Relaxed structures: amorphous Si50La35B15 oxynitride with 30% N

A learned potential made each cell by melting and quenching, and DFT then relaxed it at 0 K.

A cell of the glass, with its volume free (B6La14N18O43Si20), relaxed in r2SCAN+rVV10:
101
Lattice="11.0436 0 0 0 11.0436 0 0 0 11.0436" pbc="T T T"
N 10.546 6.42 0.05
B 6.676 9.129 0.009
Si 6.564 2.914 0.124
O 8.142 5.388 0.082
Si 10.5 10.757 0.21
O 5.597 4.224 0.258
N 5.676 9.917 0.293
La 3.523 3.047 0.578
O 9.488 9.64 0.784
Si 0.918 6.894 0.892
Si 0.531 3.95 1.119
Si 9.372 5.729 1.081
O 0.623 0.1 1.337
La 6.267 6.303 1.257
N 7.498 2.758 1.516
N 1.577 5.333 1.471
N 3.935 8.524 1.503
B 4.855 9.634 1.48
N 9.978 4.184 1.75
O 3.541 1.158 2.015
O 1.196 2.655 1.979
O 0.765 7.986 2.093
Si 8.997 2.83 2.272
O 8.829 6.623 2.326
B 4.836 0.885 2.521
Si 0.521 1.215 2.513
O 9.96 1.554 2.549
B 2.473 5.308 2.661
O 6.652 8.241 2.673
N 5.044 10.469 2.665
O 3.393 4.294 2.761
Si 6.636 3.186 3.009
N 5.445 2.03 3.118
La 9.054 9.119 3.2
N 6.381 4.873 3.256
La 2.4 9.031 3.262
Si 6.07 9.453 3.632
O 8.256 3.082 3.759
N 2.416 6.277 3.752
N 1.178 0.587 3.947
La 3.27 2.216 4.266
La 8.483 5.408 4.371
N 7.358 10.129 4.368
O 4.958 8.642 4.623
La 4.74 5.698 4.897
O 1.369 3.957 4.994
Si 1.522 5.647 5.017
O 10.962 5.992 5.152
O 9.896 10.742 5.167
O 9.086 7.652 5.26
Si 0.219 0.485 5.353
O 4.849 3.595 5.685
O 0.541 8.415 5.7
O 4.557 1.033 5.772
O 2.936 9.337 5.868
O 0.069 1.985 6.058
Si 10.421 7.283 6.071
O 6.895 5.783 6.198
Si 4.475 8.832 6.192
Si 5.448 2.227 6.39
Si 0.964 3.281 6.437
O 2.297 5.876 6.402
La 7.862 10.608 6.505
N 7.074 1.952 6.584
Si 1.529 9.241 6.72
O 0.991 10.806 6.694
O 8.439 4.022 6.816
O 4.513 7.319 6.76
O 2.378 2.655 7.028
B 8.196 2.578 7.114
B 7.514 5.044 7.151
O 5.374 9.675 7.238
O 10.39 6.827 7.63
O 0.329 4.066 7.676
N 9.154 1.981 8.045
O 4.865 2.398 7.982
O 8.09 8.648 7.979
N 1.668 8.479 8.158
La 6.223 7.4 8.346
Si 3.346 2.827 8.37
O 7.445 5.379 8.465
La 1.764 5.987 8.588
La 0.448 1.361 8.845
O 3.236 4.239 9.104
O 7.363 0.154 9.189
La 5.023 0.187 9.276
La 9.439 4.374 9.251
O 2.859 1.651 9.412
Si 8.435 1.328 9.473
La 9.583 8.331 9.562
Si 1.702 9.078 9.704
O 7.641 2.76 9.936
N 0.402 10.102 9.955
O 3.283 9.548 10.051
O 4.678 7.139 10.254
N 9.755 1.035 10.491
O 0.57 3.563 10.582
N 1.946 7.605 10.709
O 7.396 8.14 10.667
O 5.42 1.773 10.924
Si 3.604 8.114 10.949

A cell of the glass, with its volume free (B6La14N18O41Si19), relaxed in r2SCAN+rVV10:
98
Lattice="10.9257 0 0 0 10.9257 0 0 0 10.9257" pbc="T T T"
O 5.105 9.279 0.147
O 10.599 9.925 0.05
O 5.839 0.902 0.247
Si 6.842 2.261 0.21
Si 1.958 1.13 0.358
O 7.627 9.789 0.35
O 0.448 1.682 0.645
O 2.339 5.186 0.684
Si 6.152 10.329 0.805
N 1.188 7.855 0.94
O 9.613 4.228 1.118
O 2.048 10.515 1.136
O 3.093 1.929 1.193
Si 0.76 9.461 1.182
La 3.669 7.556 1.264
La 9.489 0.465 1.55
La 4.411 3.936 1.532
N 7.697 5.914 1.724
N 7.183 2.944 1.761
Si 8.211 4.31 1.964
La 0.055 6.014 2.183
N 4.979 6.085 2.454
O 6.005 10.563 2.476
O 0.023 9.636 2.615
O 6.844 8.195 2.712
Si 6.51 6.544 2.806
O 3.85 8.816 3.175
O 9.787 1.957 3.26
O 0.565 4.2 3.353
La 3.282 0.328 3.55
Si 6.944 9.603 3.478
O 8.33 10.429 3.524
O 5.032 2.164 3.682
N 8.733 4.248 3.711
O 2.234 6.642 3.827
Si 10.248 3.356 3.887
La 7.427 1.9 4.026
N 3.796 4.152 4.225
O 7.052 6.319 4.372
O 9.845 6.652 4.383
Si 3.102 8.045 4.414
B 4.834 3.19 4.562
Si 8.537 5.677 4.694
N 2.21 2.206 4.92
Si 3.217 5.657 4.908
B 2.6 3.545 4.98
La 10.581 9.232 4.987
N 2.144 9.283 5.044
O 6.54 9.554 5.084
O 0.1 0.436 5.24
N 4.068 7.02 5.426
O 10.578 3.056 5.516
Si 0.764 1.789 5.684
O 5.686 3.264 5.691
O 3.95 10.805 5.756
N 2.233 4.62 5.941
B 3.001 9.877 6.098
N 7.241 1.12 6.321
N 8.54 5.403 6.314
Si 7.278 10.377 6.429
La 0.072 5.541 6.641
La 6.087 7.408 6.57
O 8.748 9.69 6.605
Si 6.334 2.359 7.012
O 0.591 7.714 7.066
O 1.164 1.685 7.296
N 2.89 9.442 7.462
O 6.481 9.726 7.722
O 5.043 1.818 7.874
La 3.073 3.104 7.91
Si 8.044 5.049 7.86
N 7.121 3.553 8.033
Si 1.47 8.743 7.954
O 0.444 10.056 8.061
O 4.957 4.661 8.436
O 4.741 7.488 8.434
O 7.077 6.229 8.476
Si 0.879 0.657 8.577
N 9.516 5.164 8.761
La 4.436 10.444 8.79
O 10.289 1.065 8.985
B 6.036 3.854 9.027
O 2.8 5.731 9.011
Si 4.405 6.084 9.108
La 9.083 9.986 9.106
O 1.33 3.754 9.442
B 9.969 6.327 9.482
O 1.645 8.298 9.531
N 2.228 0.888 9.576
O 9.267 7.519 9.673
La 9.998 3.108 10.037
Si 1.712 5.166 10.121
N 0.379 6.261 10.114
N 5.933 3.426 10.331
B 1.011 7.544 10.493
O 8.234 1.596 10.588
O 4.913 6.139 10.631
La 7.097 7.213 10.67

A cell of the glass, with its volume free (B6La14N18O43Si20), relaxed in r2SCAN+rVV10:
101
Lattice="11.0552 0 0 0 11.0552 0 0 0 11.0552" pbc="T T T"
O 1.237 3.866 0.069
O 1.362 6.405 0.072
N 7.207 0.976 0.221
O 0.645 8.986 0.25
O 8.214 9.459 0.332
O 7.311 3.738 0.369
O 9.578 6.612 0.429
Si 1.833 7.951 0.398
La 2.886 2.027 0.659
O 6.825 7.232 0.711
O 5.142 2.588 0.758
O 9.887 0.488 1.01
La 5.32 5.319 1
Si 6.73 2.29 1.097
O 4.75 9.099 1.433
O 10.127 3.588 1.92
O 2.28 7.725 1.985
B 10.487 0.781 2.206
O 0.787 1.249 2.226
O 3.307 4.285 2.334
La 0.834 5.046 2.284
La 8.621 7.496 2.332
O 7.084 2.313 2.674
B 5.11 8.943 2.734
O 3.307 1.046 2.939
N 6.425 8.817 3.178
Si 2.348 8.7 3.303
N 1.363 10.002 3.324
Si 1.839 0.543 3.38
O 9.791 0.721 3.36
O 7.69 5.622 3.422
N 5.185 5.969 3.381
O 3.99 8.899 3.647
Si 4.09 4.674 3.738
O 10.792 6.716 3.693
La 9.189 3.065 3.977
B 6.479 5.87 4.015
B 7.219 9.338 4.166
La 5.485 1.372 4.293
O 0.621 3.987 4.327
O 5.077 3.524 4.355
O 8.488 8.816 4.428
O 1.975 7.786 4.635
O 1.507 0.927 4.947
N 3.085 5.231 4.942
La 10.487 10.325 5.047
O 6.821 10.423 5.022
Si 0.517 7.095 5.071
O 6.494 6.085 5.428
Si 1.669 4.497 5.488
La 4.348 7.233 5.532
O 7.46 2.278 5.587
O 10.437 1.841 5.849
O 10.674 8.157 5.905
N 0.874 5.867 6.209
Si 0.966 1.744 6.313
N 1.96 3.129 6.483
La 8.499 7.236 6.53
La 6.305 3.937 6.58
Si 7.183 10.07 6.614
O 4.627 2.09 6.718
O 8.803 10.201 6.769
O 8.607 4.852 6.936
N 6.525 8.498 6.997
Si 3.357 2.84 7.447
La 8.893 1.504 7.628
N 1.003 0.825 7.739
O 4.115 4.302 7.761
Si 0.886 6.427 7.832
N 6.309 10.915 7.78
O 4.011 9.241 7.99
O 10.316 6.31 8.176
N 1.533 7.922 8.216
Si 5.661 9.351 8.222
Si 9.58 4.804 8.25
O 4.043 6.757 8.255
O 10.295 3.378 8.423
Si 3.103 8.057 8.742
O 7.275 2.936 8.824
O 1.47 5.201 8.758
B 1.736 1.361 8.902
N 2.992 2.084 8.924
Si 4.447 5.325 9.02
La 0.187 10.051 9.349
La 5.408 1.292 9.377
N 6.055 5.252 9.404
N 9.321 0.32 9.586
O 8.272 7.482 9.616
Si 7.293 4.251 9.821
N 8.811 5.035 9.762
N 5.859 9.041 9.92
O 1.165 1.083 10.176
Si 1.938 5.095 10.304
B 8.943 6.403 10.336
N 3.586 5.035 10.423
N 3.196 8.358 10.448
Si 7.249 8.312 10.637
La 10.226 2.713 10.808
O 4.058 10.987 10.785
Si 4.462 9.433 10.943
Si 8.55 0.023 11.044

A cell of the glass, with its volume free (B6La14N18O43Si20), relaxed in r2SCAN+rVV10:
101
Lattice="11.1168 0 0 0 11.1168 0 0 0 11.1168" pbc="T T T"
O 9.109 9.821 0.035
Si 5.286 7.597 0.389
N 8.104 4.714 0.562
B 10.285 10.158 0.598
N 3.66 6.979 0.713
O 5.274 9.271 0.655
O 8 2.006 1.114
La 10.98 5.247 1.082
Si 7.859 6.418 1.096
O 4.745 2.177 1.286
Si 5.201 3.821 1.404
N 6.3 6.924 1.61
La 10.851 1.78 1.832
Si 8.044 3.556 1.868
O 10.273 10.6 1.902
O 3.443 0.065 1.958
La 7.727 10.65 1.968
O 1.43 3.273 2.166
Si 3.225 6.138 2.155
N 9.12 6.613 2.191
N 3.859 4.53 2.32
O 1.638 6.244 2.458
Si 4.346 1.253 2.574
O 9.486 3.575 2.621
N 6.52 3.818 2.604
B 9.369 7.788 2.955
La 4.548 9.14 3.015
O 8.416 8.804 3.131
Si 2.627 3.603 3.199
O 5.603 0.495 3.29
O 3.918 6.869 3.477
O 8.658 0.975 3.597
O 3.489 2.177 3.633
O 10.592 8.033 3.595
La 6.016 5.862 3.932
O 0.594 1.16 4.05
O 2.655 9.29 4.094
La 10.097 10.373 4.418
O 1.998 4.221 4.553
La 1.424 7.382 4.567
N 5.807 8.368 5.028
La 7.027 1.305 5.137
La 2.419 0.18 5.175
O 7.926 10.218 5.384
La 0.168 2.902 5.491
O 8.46 7.539 5.667
Si 7.355 8.748 5.675
O 0.711 9.598 5.846
N 4.596 10.702 6.324
O 11.003 6.864 6.433
O 10.366 0.819 6.471
O 6.281 4.954 6.451
Si 5.166 9.109 6.484
O 2.013 2.036 6.694
N 9.125 5.072 6.731
Si 9.44 6.739 6.708
O 6.695 8.91 7.223
B 0.735 9.279 7.157
Si 7.584 4.519 7.281
N 6.25 1.573 7.393
N 8.41 2.981 7.38
B 9.608 3.852 7.51
O 4.213 8.202 7.455
O 1.727 8.294 7.46
Si 5.026 0.502 7.711
O 3.23 4.125 7.914
Si 10.118 0.259 7.988
Si 2.725 2.6 8.049
N 10.885 3.647 8.038
O 8.948 7.303 8.211
N 0.014 9.923 8.21
Si 7.664 1.697 8.321
N 8.47 0.197 8.381
O 3.809 1.395 8.449
Si 2.984 8.342 8.536
La 0.91 5.934 8.627
La 4.905 5.552 8.685
O 5.286 10.532 8.927
N 7.476 5.111 8.969
O 10.765 1.167 9.179
O 1.803 2.554 9.4
Si 0.16 2.669 9.416
N 3.046 6.922 9.36
Si 8.728 6.252 9.485
La 7.396 9.425 9.506
O 2.47 9.63 9.487
Si 0.726 9.399 9.718
N 7.466 2.468 9.897
O 10.12 5.601 9.892
O 5.696 7.465 9.953
O 0.45 7.872 9.976
Si 7.111 4.103 10.378
La 4.132 0.137 10.739
B 2.793 6.525 10.729
O 8.188 7.17 10.722
O 10.864 3.105 10.916
N 5.496 4.288 10.9
O 1.844 5.562 10.897
O 6.742 0.391 11.038
B 7.38 1.598 11.014
O 0.386 10.307 11.035

A cell of the glass, with its volume free (B6La13N19O42Si21), relaxed in r2SCAN+rVV10:
101
Lattice="10.9927 0 0 0 10.9927 0 0 0 10.9927" pbc="T T T"
O 4.81 7.595 0.083
La 7.895 9.139 0.069
B 5.012 2.329 0.412
O 9.751 4.171 0.474
La 0.977 7.356 0.58
O 3.648 2.392 0.656
La 2.027 0.777 0.924
N 9.898 8.376 0.932
Si 0.227 3.58 0.972
O 7.13 6.944 0.966
O 6.457 10.589 1.04
O 3.917 9.916 1.119
N 5.899 2.989 1.377
La 3.953 4.631 1.448
O 1.227 4.712 1.592
B 10.168 9.475 1.749
O 0.464 10.022 1.932
N 0.146 2.283 2.034
Si 5.268 10.295 2.07
O 9.075 10.207 2.331
O 4.747 0.671 2.815
N 1.954 8.064 2.832
La 8.123 6.299 2.941
B 10.438 1.76 3.019
O 5.571 9.102 3.093
O 5.642 5.132 3.171
Si 1.409 9.616 3.325
N 2.204 0.137 3.547
O 9.827 4.559 3.463
O 3.409 2.72 3.572
La 6.203 2.691 3.739
N 3.366 5.742 3.706
Si 3.508 1.105 3.847
Si 8.72 10.958 3.771
O 7.218 0.488 3.896
La 1.304 4.186 4.049
O 9.695 7.453 3.957
N 9.818 1.241 4.069
B 4.699 5.479 4.125
Si 2.427 7.11 4.149
B 9.292 4.553 4.716
N 0.407 9.545 4.663
N 7.839 4.581 4.899
Si 10.063 8.627 4.943
O 8.787 9.757 4.936
O 1.219 6.344 5.03
O 7.055 7.166 4.996
O 3.198 8.116 5.216
La 6.223 9.373 5.2
O 4.309 0.938 5.308
O 5.174 5.392 5.479
Si 6.819 5.736 5.735
O 10.128 4.476 5.834
La 0.445 0.475 5.947
O 1.528 2.694 5.888
O 6.288 2.468 6.232
O 10.143 8.151 6.517
Si 4.923 1.703 6.668
Si 3.39 8.105 6.831
La 8.389 3.305 7.086
N 5.032 8.502 7.106
O 9.059 0.899 7.177
La 0.376 6.03 7.235
Si 2.228 2.78 7.342
N 3.878 2.831 7.356
N 7.022 5.564 7.401
O 2.818 6.706 7.45
N 5.319 0.359 7.66
N 2.797 9.551 7.698
O 0.173 10.081 7.852
Si 4.51 9.846 7.995
Si 10.143 8.68 8.106
O 1.39 1.615 8.186
O 1.841 4.2 8.154
La 4.429 5.097 8.172
O 10.306 3.144 8.339
O 9.267 7.218 8.433
Si 8.953 0.283 8.637
Si 7.952 6.264 8.635
O 8.937 9.632 8.769
Si 1.551 9.549 8.921
O 0.511 8.155 8.993
Si 0.152 2.092 9.2
Si 5.791 0.526 9.34
O 7.505 0.546 9.41
O 6.903 7.285 9.469
N 8.539 4.973 9.559
O 10.011 0.99 9.707
N 5.006 9.972 9.661
Si 1.482 4.474 9.795
N 0.125 5.474 9.867
O 1.457 10.726 10.031
N 5.498 1.95 10.104
B 9.817 4.948 10.193
O 2.635 8.575 10.174
O 2.861 5.149 10.271
O 5.627 5.156 10.442
N 0.968 2.928 10.503
Si 4.085 9.026 10.743
La 7.491 3.043 10.774
Si 6.105 6.65 10.763

A cell of the glass, with its volume free (B6La14N18O43Si20), relaxed in r2SCAN+rVV10:
101
Lattice="11.1046 0 0 0 11.1046 0 0 0 11.1046" pbc="T T T"
Si 1.754 6.712 0.138
O 0.652 9.969 0.215
Si 10.119 5.446 0.328
La 8.181 9.761 0.389
Si 0.231 0.412 0.61
La 8.348 2.464 0.814
N 6.72 0.571 1.025
N 9.363 6.784 1.084
N 10.434 4.036 1.212
O 9.868 0.242 1.343
N 2.755 3.071 1.276
O 4.753 6.973 1.324
O 1.767 7.376 1.615
O 1.411 0.766 1.741
O 4.086 0.769 1.891
O 7.483 4.102 2
B 3.091 4.154 1.987
La 3.321 9.282 2.002
Si 2.69 1.676 2.241
Si 5.767 0.536 2.402
B 10.865 4.303 2.439
O 8.163 8.559 2.601
Si 9.249 7.285 2.709
Si 4.537 6.311 2.802
N 3.402 5.051 2.938
O 5.476 10.091 2.986
O 10.554 8.01 3.309
Si 7.326 4.933 3.362
N 5.965 5.898 3.544
O 8.756 1.71 3.632
N 6.016 1.52 3.74
N 0.142 4.644 3.671
N 8.726 5.932 3.742
O 3.945 7.589 3.653
La 9.458 10.48 3.728
O 2.634 1.932 3.838
La 1.445 6.891 4.046
O 2.691 10.199 4.026
La 6.495 8.312 4.265
Si 7.424 2.141 4.478
O 7.141 3.809 4.609
O 0.271 0.032 4.745
Si 9.971 5.187 4.785
La 4.418 0.459 5.146
La 0.579 2.403 5.193
Si 1.552 10.241 5.178
La 4.537 4.555 5.321
O 8.069 9.801 5.355
O 9.704 3.789 5.595
O 1.224 8.75 5.617
N 10.633 6.333 5.844
O 2.636 5.927 5.996
O 7.553 1.684 6.059
O 5.412 9.534 6.104
O 2.103 3.667 6.206
O 5.654 6.819 6.186
O 2.252 0.114 6.342
O 4.509 2.529 6.435
B 2.094 4.896 6.796
O 8.327 6.246 6.753
B 9.683 6.797 6.771
Si 5.108 8.237 7.044
Si 6.827 6.417 7.396
La 7.52 10.798 7.4
O 0.352 1.23 7.647
La 8.449 3.508 7.611
O 3.664 8.19 7.596
La 1.469 7.578 7.677
N 9.993 7.712 7.829
Si 1.775 0.39 7.95
Si 4.319 2.054 7.972
N 6.401 4.948 8.034
O 5.474 0.876 8.128
O 1.782 5.148 8.088
N 6.521 7.989 8.069
O 8.985 1.27 8.59
N 2.881 1.48 8.632
B 9.535 8.67 8.568
N 1.454 10.02 8.626
O 10.511 3.368 8.788
Si 10.511 1.73 8.959
O 4.599 3.245 9.113
O 9.087 9.677 9.209
Si 5.977 4.135 9.456
Si 6.24 8.168 9.743
O 7.1 3.046 9.872
La 1.78 3.598 9.91
O 4.779 7.513 10.016
O 6.242 9.797 9.974
O 1.756 7.955 10.164
Si 1.791 9.609 10.177
La 4.899 0.554 10.44
N 0.151 1.475 10.438
O 8.837 5.464 10.372
O 5.6 5.069 10.724
O 0.421 5.859 10.739
N 7.417 7.582 10.749
N 2.962 5.605 10.919
O 3.209 10.089 10.86
Si 4.495 6.229 10.967
B 8.367 6.649 11.079
